Relaxed crystal structures

Gd3CuO6 (P-1), relaxed in r2SCAN:
{"group": "P-1", "cell": {"a": 3.682, "b": 5.452, "c": 6.823, "alpha": 91.61, "beta": 102.54, "gamma": 91.09}, "sites": [["Gd", "1a", 0, 0, 0], ["Gd", "2i", 0.3907, 0.4716, 0.728], ["Cu", "1b", 0, 0, 0.5], ["O", "2i", 0.1238, 0.796, 0.308], ["O", "2i", 0.1424, 0.2782, 0.3778], ["O", "2i", 0.4861, 0.7436, 0.9848]]}

Gd3AlO6 (P-1), relaxed in r2SCAN:
{"group": "P-1", "cell": {"a": 3.58, "b": 5.503, "c": 6.976, "alpha": 90.46, "beta": 102.35, "gamma": 90.98}, "sites": [["Gd", "1a", 0, 0, 0], ["Gd", "2i", 0.3967, 0.4716, 0.7307], ["Al", "1b", 0, 0, 0.5], ["O", "2i", 0.1172, 0.8119, 0.3075], ["O", "2i", 0.1499, 0.2812, 0.3878], ["O", "2i", 0.4833, 0.7407, 0.9792]]}
